Relaxed structures: amorphous Si19As15Sb12S54

A learned potential made each cell by melting and quenching, and DFT then relaxed it at 0 K.

A cell of the glass, with its volume free (As14S53Sb12Si19), relaxed in r2SCAN+rVV10:
98
Lattice="14.0395 0 0 0 14.0395 0 0 0 14.0395" pbc="T T T"
S 13.199 1.704 0.05
Si 6.149 8.034 0.014
As 3.583 10.289 0.036
Sb 9.194 9.669 0.139
S 5.416 3.973 0.251
S 11.447 6.833 0.949
S 4.337 7.235 0.869
S 9.538 1.711 0.979
S 0.086 5.055 1.088
S 7.877 7.817 1.187
Sb 7.251 1.095 1.281
S 12.666 10.725 1.331
Sb 3.474 4.027 1.873
S 1.131 13.204 2.099
S 3.365 10.204 2.274
Sb 13.931 1.281 2.4
Si 12.934 6.294 2.369
Si 13.365 12.234 2.692
S 7.577 13.034 2.686
S 12.019 13.853 2.936
S 0.146 7.922 2.965
S 4.019 1.985 3.149
Si 12.773 9.538 3.115
Sb 4.25 12.29 3.243
S 4.627 5.218 3.719
As 9.222 10.03 3.789
S 11.021 8.619 3.856
S 7.348 3.063 3.964
S 11.962 5.229 3.952
Si 5.24 3.3 4.307
As 8.874 13.877 4.331
S 13.529 11.018 4.437
S 1.17 4.18 4.907
S 5.761 11.209 4.867
S 2.587 12.043 5.114
As 9.862 11.817 5.398
Si 13.388 5.083 5.535
As 7.975 8.719 5.536
S 0.483 0.78 5.575
S 3.504 8.809 5.822
Si 7.226 2.317 5.955
S 7.444 0.213 6.111
Si 4.066 10.854 6.095
S 13.756 7.056 6.312
Si 0.563 2.747 6.402
S 5.164 2.749 6.373
S 6.45 6.064 6.363
As 9.958 7.704 6.801
Sb 2.549 0.367 6.869
S 12.695 3.605 6.895
As 8.121 10.869 6.9
S 8.676 3.336 7.152
S 3.164 5.834 7.39
Si 3.178 7.945 7.742
Si 7.685 5.109 7.8
Sb 12.002 11.088 7.931
S 1.885 2.529 8.005
As 10.924 13.553 8.031
Si 5.163 6.132 8.073
S 4.654 11.479 8.082
S 1.329 12.695 8.234
As 9.772 9.672 8.328
Si 0.029 7.12 8.415
S 9.071 6.48 8.589
S 1.421 8.736 8.665
S 4.918 8.055 8.978
S 6.17 4.728 9.31
Si 3.031 12.134 9.326
Sb 8.633 13.01 9.266
S 12.327 7.698 9.514
S 0.568 5.433 9.584
As 12.354 13.953 10.06
As 8.921 1.483 10.217
S 3.826 13.761 10.511
Sb 12.324 11.364 10.781
Si 13.248 6.382 10.939
S 2.515 10.834 10.957
S 0.985 2.537 11.257
As 9.785 11.793 11.321
As 8.599 9.627 11.535
As 10.896 1.183 11.648
S 7.281 1.635 11.716
Sb 3.359 2.983 11.825
S 12.097 4.964 12.03
Si 2.728 12.686 12.016
S 6.237 6.78 12.298
S 2.893 5.348 12.385
S 10.342 8.491 12.363
S 0.739 13.281 12.456
S 0.014 7.503 12.563
Sb 7.279 13.508 12.899
Si 0.902 1.314 12.974
Si 4.715 5.774 13.378
S 5.82 10.102 13.649
Sb 10.055 13.613 13.608
Si 12.927 6.061 13.657
S 3.832 12.547 13.824
S 2.809 1.681 13.895

A cell of the glass, with its volume free (As16S55Sb12Si19), relaxed in r2SCAN+rVV10:
102
Lattice="14.3013 0 0 0 14.3013 0 0 0 14.3013" pbc="T T T"
S 2.062 11.22 0.004
S 4.967 13.894 0.104
S 4.356 2.8 0.28
Sb 11.063 9.877 0.362
S 13.289 5.609 0.459
Si 7.082 6.892 0.602
S 13.304 2.111 1.311
S 5.169 6.354 1.254
Si 4.08 1.03 1.412
S 10.379 4.159 1.37
As 13.735 12.54 1.54
Si 9.858 2.103 1.625
Si 12.489 4.056 1.66
S 2.054 0.689 1.93
As 14.011 9.08 1.913
S 7.77 1.989 2.065
As 1.344 11.03 2.11
S 8.521 7.152 2.203
S 6.091 9.762 2.208
As 12.322 10.8 2.558
Sb 4.413 8.093 2.991
S 4.926 0.976 3.376
S 10.717 1.199 3.377
Si 12.706 2.013 3.365
Si 7.427 8.563 3.382
S 12.903 4.111 3.779
Sb 4.262 11.872 3.779
Si 2.856 0.771 3.92
As 7.852 2.523 4.295
S 8.818 9.922 4.271
S 6.187 3.963 4.532
S 13.642 0.678 4.699
S 6.102 7.582 4.718
As 9.558 4.185 4.794
S 2.477 13.279 4.924
S 11.286 7.43 4.989
S 2.348 2.478 5.075
S 3.516 10.029 5.099
S 6.159 12.349 5.266
S 0.069 9.388 5.373
Si 9.823 8.807 5.779
As 7.542 4.983 6.04
S 2.001 6.427 6.03
Si 0.55 1.862 6.052
Si 12.561 8.615 6.235
Sb 7.577 0.94 6.652
S 9.973 0.606 6.778
Si 0.921 8.083 6.826
S 11.164 10.128 6.797
Sb 10.495 3.006 7.143
S 8.401 7.923 7.069
Sb 5.49 10.83 7.101
S 14.11 3.412 7.155
Sb 1.668 12.094 7.633
As 0.792 0.296 7.841
S 5.089 6.244 7.794
S 13.43 7.524 7.84
As 7.906 3.271 7.869
Si 3.04 6.734 7.876
S 4.343 2.753 8.154
S 2.399 8.75 8.236
S 7.766 11.593 8.236
As 4.122 12.92 8.233
As 12.784 14.118 8.524
Si 4.401 4.651 9.102
S 10.621 5.963 9.149
Sb 9.493 8.232 9.317
S 2.463 5.482 9.5
Sb 0.919 2.299 9.652
As 12.585 1.899 9.918
S 0.738 11.372 9.867
Sb 5.916 2.073 10.023
S 11.621 11.163 10.122
Si 7.093 11.371 10.201
S 7.478 7.218 10.338
S 5.419 10.073 10.441
As 13.378 12.734 10.531
S 5.6 4.402 10.811
Sb 4.093 12.185 10.801
S 6.352 13.203 11.019
Si 11.28 5.991 11.139
S 9.662 13.942 11.139
S 1.001 0.363 11.427
S 4.025 1.242 11.444
S 13.38 6.294 11.399
Si 10.267 11.924 11.516
S 8.587 10.602 11.552
As 13.356 1.136 12.209
S 11.048 4.169 12.224
S 10.34 7.634 12.198
Si 8.195 7.202 12.335
S 0.158 3.162 12.631
S 7.196 1.915 12.798
Si 13.035 4.719 12.798
Si 5.166 1.368 13.22
Sb 8.448 14.087 13.318
S 7.829 5.446 13.493
S 10.969 12.11 13.543
S 7.239 8.604 13.614
As 14.24 11.627 13.554
As 13.533 9.291 13.799
S 10.36 1.141 14.119

A cell of the glass, with its volume free (As14S53Sb12Si19), relaxed in r2SCAN+rVV10:
98
Lattice="13.8783 0 0 0 13.8783 0 0 0 13.8783" pbc="T T T"
S 0.918 10.683 0.288
Si 10 1.078 0.352
S 2.454 4.678 0.384
S 5.981 9.564 0.496
S 9.647 12.873 0.563
S 5.698 6.036 0.857
S 11.906 1.667 1.035
S 5.177 2.576 1.181
S 8.471 2.155 1.39
S 2.835 7.97 1.471
Si 4.959 7.959 1.468
Sb 1.621 2.808 1.857
Si 0.38 10.263 2.329
As 6.665 13.151 2.452
S 13.399 8.312 2.585
S 9.914 8.574 2.66
S 12.438 11.395 2.726
S 13.708 3.845 3.066
Sb 5.729 5.45 3.213
S 2.876 0.134 3.296
Si 11.757 9.483 3.305
S 5.571 7.888 3.515
S 2.033 10.654 3.578
As 7.042 10.923 3.573
As 3.091 4.2 3.69
As 4.973 13.631 4.142
As 8.254 0.283 4.173
S 11.425 5.851 4.346
As 0.97 5.466 4.378
Si 10.258 7.623 4.564
As 9.069 11.896 4.573
S 8.982 3.322 4.724
Si 2.392 1.086 5.152
As 5.188 11.417 5.224
S 0.286 1.19 5.395
S 3.581 2.879 5.428
S 2.868 7.182 5.362
S 11.402 9.214 5.418
Sb 1.296 9.141 5.499
Si 9.908 5.033 5.586
S 8.67 6.812 5.726
As 6.641 0.903 6.075
S 13.597 11.753 6.092
S 10.915 0.706 6.26
S 0.546 4.416 6.321
Si 9.627 2.399 6.572
Si 0.687 13.509 6.829
S 2.841 13.668 6.784
As 8.512 11.446 6.893
As 6.338 12.553 7.152
Sb 4.329 6.783 7.287
S 10.616 4.13 7.37
As 2.691 10.22 7.493
S 13.56 7.609 7.687
S 4.64 9.155 7.714
S 8.048 1.733 7.798
Si 0.629 5.724 8.026
Sb 10.128 13.199 8.167
Sb 12.576 11.518 8.369
S 13.875 13.587 8.827
As 2.59 6.286 9.242
S 10.566 8.271 9.181
S 1.971 2.429 9.294
S 13.2 4.637 9.331
Sb 1.324 8.679 9.291
S 8.127 5.391 9.414
Sb 8.965 9.882 9.871
S 5.24 3.174 10.034
S 6.896 8.667 9.998
S 4.161 13.71 10.168
Si 3.579 1.882 10.473
Sb 10.489 6.121 10.703
Si 7.402 6.733 10.783
Sb 0.693 3.769 11.216
Sb 12.704 8.157 11.362
S 5.392 6.378 11.496
S 6.039 11.375 11.473
S 13.575 1.544 11.715
S 12.031 11.912 11.682
Si 5.523 4.281 11.823
Sb 9.655 12.551 12.004
Si 5.111 13.244 12.023
S 3.283 9.349 12.059
S 10.143 1.667 12.175
S 8.845 6.919 12.353
S 6.828 0.578 12.458
S 9.373 10.031 12.472
S 3.117 1.745 12.576
S 7.435 3.901 12.684
S 12.355 4.48 12.797
Si 12.083 2.438 12.886
As 11.65 10.03 12.966
Si 4.738 10.617 12.98
S 0.551 7.333 13.052
Si 3.996 3.484 13.455
Si 1.892 8.835 13.616
S 3.953 12.499 13.664
Si 6.897 2.228 13.837

A cell of the glass, with its volume free (As16S55Sb12Si19), relaxed in r2SCAN+rVV10:
102
Lattice="14.0938 0 0 0 14.0938 0 0 0 14.0938" pbc="T T T"
S 4.45 1.03 0.177
Sb 10.409 6.366 0.499
As 9.091 9.957 0.684
S 9.313 3.983 0.886
As 13.462 10.502 0.875
Si 5.779 6.784 1.047
As 10.114 12.219 1.133
Sb 6.605 1.509 1.258
S 11.748 1.527 1.559
S 0.316 13.684 1.633
S 12.342 5.338 1.757
S 3.061 11.766 1.889
S 7.579 6.815 2.143
S 4.061 6.342 2.184
As 10.315 8.774 2.517
S 6.299 13.47 2.48
Si 13.516 1.266 2.656
S 0.651 3.014 2.666
Sb 10.768 3.542 2.729
S 5.49 9.557 2.71
Sb 11.73 11.035 2.922
Si 1.806 13.045 3.031
Si 3.789 10.57 3.482
S 9.023 1.276 3.727
Si 4.493 7.856 3.687
S 3 0.53 3.786
S 2.603 8.859 3.991
Sb 8.074 8.31 4.106
Si 7.616 13.773 4.073
As 0.462 6.142 4.297
S 8.546 11.908 4.315
S 6.557 3.843 4.382
S 0.92 11.849 4.564
S 13.298 0.849 4.728
Sb 1.371 2.046 4.879
S 9.27 6.297 4.952
Si 7.787 2.307 5.171
S 4.424 11.665 5.193
S 5.468 7.2 5.36
As 12.752 4.927 5.561
As 2.175 5.128 5.844
As 0.047 8.157 5.787
S 6.759 0.545 5.851
As 7.54 5.222 5.957
Si 2.485 11.97 6.021
S 10.687 10.13 6.18
Sb 9.57 12.299 6.548
S 8.917 3.395 6.553
As 12.435 6.846 7.146
As 1.988 7.293 7.121
S 2.393 13.78 7.125
As 0.336 4.065 7.219
S 2.115 10.479 7.48
S 7.543 11.395 7.609
S 13.129 12.428 7.657
Sb 12.176 10.23 8.121
S 5.32 3.688 8.367
S 11.182 2.322 8.533
As 0.28 6.187 8.588
S 8.894 8.259 8.727
Sb 1.226 12.324 8.814
Si 8.618 10.379 9.102
S 7.851 1.166 9.416
S 2.492 2.115 9.38
S 10.434 11.431 9.493
Si 6.797 3.001 9.78
Si 9.524 2.393 9.91
Si 4.006 3.478 10.059
S 8.488 4.256 10.121
Si 12.257 2.059 10.344
S 5.894 7.031 10.428
S 13.74 0.534 10.506
Si 7.709 8.188 10.472
S 13.576 3.747 10.689
S 0.12 10.036 10.746
S 3.768 10.266 10.707
S 7.395 10.263 10.836
Si 0.966 2.186 10.87
S 2.962 5.141 10.887
S 4.804 13.721 11.023
S 5.482 2.824 11.455
S 10.62 1.828 11.677
Si 1.919 10.236 11.829
Sb 14.025 7.715 12.002
Si 4.075 11.949 11.954
S 8.54 7.252 12.199
S 11.472 5.567 12.401
Si 6.444 6.88 12.485
S 2.075 12.175 12.702
S 1.688 2.066 12.838
As 10.713 9.79 12.817
Si 5.647 13.894 12.992
S 1.958 8.567 13.127
Sb 2.798 4.262 13.233
S 7.605 0.57 13.276
S 5.525 11.818 13.51
As 11.935 11.867 13.518
Sb 12.92 4.069 13.622
S 6.163 5.178 13.728
S 5.49 8.331 13.692
S 0.804 5.595 13.808
As 12.395 8.478 14.023

A cell of the glass, with its volume free (As14S53Sb12Si19), relaxed in r2SCAN+rVV10:
98
Lattice="14.0104 0 0 0 14.0104 0 0 0 14.0104" pbc="T T T"
S 7.232 6.916 0.429
Sb 12.594 5.616 0.527
S 3.281 6.724 0.538
S 1.627 9.493 0.455
S 5.296 9.618 0.488
Si 1.221 7.371 0.57
S 3.589 12.683 0.608
S 13.258 3.185 0.802
S 9.507 4.559 0.792
Si 5.397 13.853 0.948
S 10.443 8.18 1.47
Si 4.697 11.286 1.731
S 4.808 1.66 1.825
S 6.454 12.43 2.141
S 0.243 6.486 2.21
Sb 8.781 6.463 2.312
S 12.806 12.967 2.404
As 8.127 2.132 3.117
S 1.948 3.433 3.166
Sb 5.025 8.305 3.196
S 13.293 9.538 3.187
Si 11.285 8.821 3.311
S 7.38 9.117 3.27
As 6.677 4.118 3.523
S 3.826 10.463 3.471
S 10.066 3.061 3.749
Si 12.368 11.382 3.757
S 10.365 10.692 3.882
S 1.844 13.991 4.039
Si 13.747 13.756 4.159
Si 1.303 1.997 4.543
S 13.181 1.724 4.649
S 11.071 7.154 4.639
As 5.11 2.913 5.015
As 7.541 0.751 5.115
Sb 3 4.57 5.154
Si 6.998 9.381 5.365
As 9.893 0.057 5.526
As 7.681 5.215 5.511
As 13.179 7.062 5.606
S 13.093 12.271 5.551
S 5.332 8.12 5.688
S 6.629 11.459 5.712
As 9.774 3.851 5.819
S 13.18 4.874 6
S 2.057 2.665 6.422
S 1.415 9.782 6.51
S 8.678 9.107 6.642
As 8.844 1.829 6.898
As 6.298 3.786 7.049
Si 8.153 11.134 7.142
S 9.674 12.597 7.292
S 5.318 0.125 7.836
S 4.397 4.882 7.757
As 12.489 8.055 7.781
As 13.665 4.452 8.211
Si 0.732 8.617 8.175
Si 2.029 10.996 8.156
S 1.869 13.119 8.212
S 4.125 10.801 8.334
S 1.826 6.803 8.432
S 12.39 2.594 8.52
Sb 4.301 7.186 8.672
As 10.124 5.45 8.819
Si 3.931 12.879 8.796
S 7.283 11.145 9.12
As 12.379 6.244 9.404
S 0.904 10.069 9.722
S 7.586 7.849 9.938
Sb 3.116 2.429 9.998
Sb 10.525 3.099 10.023
Sb 6.352 0.376 10.125
S 10.496 10.017 10.205
Si 8.375 9.789 10.345
S 5.553 2.693 10.447
Si 9.002 6.387 10.68
S 4.342 13.163 10.876
S 9.954 13.403 10.92
Sb 1.997 4.788 11.263
Sb 4.457 6.287 11.405
S 7.865 4.815 11.627
S 3.647 8.634 11.662
Si 9.976 11.435 11.752
S 11.88 3.995 11.913
S 13.043 0.677 12.251
S 8.09 10.594 12.301
S 10.07 7.119 12.356
Si 11.148 13.803 12.643
Sb 2.62 1.469 12.672
S 0.056 6.821 12.905
S 6.589 0.426 13.301
Si 12.125 2.348 13.253
Si 8.656 5.806 13.341
Sb 5.147 2.543 13.449
S 11.26 11.793 13.405
S 2.366 3.831 13.514
S 10.317 1.34 13.849
Si 3.483 8.708 13.763

A cell of the glass, with its volume free (As16S55Sb12Si19), relaxed in r2SCAN+rVV10:
102
Lattice="14.276 0 0 0 14.276 0 0 0 14.276" pbc="T T T"
S 8.468 4.208 0.118
S 2.085 5.088 0.229
Sb 3.588 9.162 0.315
S 9.12 7.719 0.361
As 4.266 12.945 0.455
As 9.704 12.856 0.583
Si 10.253 3.233 0.737
S 1.181 9.018 0.725
As 6.43 11.777 0.87
S 5.633 6.504 0.985
Si 11.004 0.513 1.085
S 1.65 1.433 1.093
S 4.655 2.938 1.234
Si 9.383 5.789 1.239
S 11.354 4.975 1.322
As 7.65 13.656 1.829
S 12.76 13.977 1.971
Sb 7.321 7.931 2.058
S 9.965 1.894 2.374
Si 3.102 2.17 2.453
As 12.494 10.032 2.656
S 8.464 6.044 3.152
As 11.8 7.731 3.2
S 2.148 11.957 3.203
Sb 13.503 1.619 3.36
S 4.089 0.661 3.602
S 2.198 3.585 3.75
S 3.636 6.937 3.977
S 9.545 11.69 4.084
S 5.043 10.233 4.273
Si 2.471 13.75 4.343
As 13.717 8.692 4.37
As 11.798 11.455 4.553
Si 3.216 11.183 4.882
S 0.675 0.366 4.968
As 10.162 8.163 5.025
S 11.785 1.081 5.058
S 10.23 4.214 5.152
Si 4.07 8.587 5.222
S 5.457 4.23 5.381
Si 4.262 5.922 5.786
Sb 3.346 3.02 5.886
Si 11.677 2.95 6.006
As 11.988 9.489 6.043
S 2.351 9.605 5.987
S 13.585 3.977 6.059
Si 8.909 11.943 6.089
S 6.933 12.778 6.133
S 3.396 12.916 6.078
S 5.179 7.611 6.743
Sb 10.611 6.101 6.761
S 2.645 5.152 6.924
S 9.947 13.531 7.138
S 7.464 1.885 7.15
S 8.952 10.169 7.231
S 8.214 5.988 7.329
Si 7.927 14.114 7.45
S 11.439 2.598 8.118
Si 13.319 3.59 8.129
S 0.817 13.261 8.29
Sb 11.057 10.692 8.6
S 0.702 2.536 9.015
Si 6.885 1.728 9.205
S 11.37 8.352 9.23
S 13.269 5.299 9.372
Si 7.99 6.5 9.376
Sb 4.876 11.058 9.374
S 7.391 13.955 9.523
S 4.907 2.465 9.584
S 4.201 13.399 9.607
S 5.921 5.854 9.681
S 2.505 10.574 9.775
Si 2.188 12.713 9.775
S 7.782 8.562 9.885
S 13.342 11.188 10.35
Sb 13.561 13.697 10.315
Si 0.464 4.143 10.387
S 7.95 2.972 10.549
Si 6.051 3.956 10.622
S 9.456 5.768 10.671
S 2.087 5.381 10.964
S 9.982 11.137 11.051
Sb 9.866 8.254 11.198
S 1.391 13.597 11.56
As 5.628 10.451 11.957
Si 11.932 11.33 11.97
S 14.145 3.459 12.326
S 3.742 7.815 12.501
S 5.409 4.297 12.612
Sb 0.259 8.974 12.716
Si 0.905 5.3 12.786
Sb 5.966 6.746 12.834
As 6.806 12.453 12.801
S 12.271 13.166 12.828
As 8.85 13.908 12.789
S 13.602 6.695 12.913
As 5.329 0.109 13.005
As 3.532 11.314 12.972
S 12.22 9.645 13.273
S 11.228 1.883 13.688
Sb 2.945 2.886 13.728
As 7.297 0.994 14.229
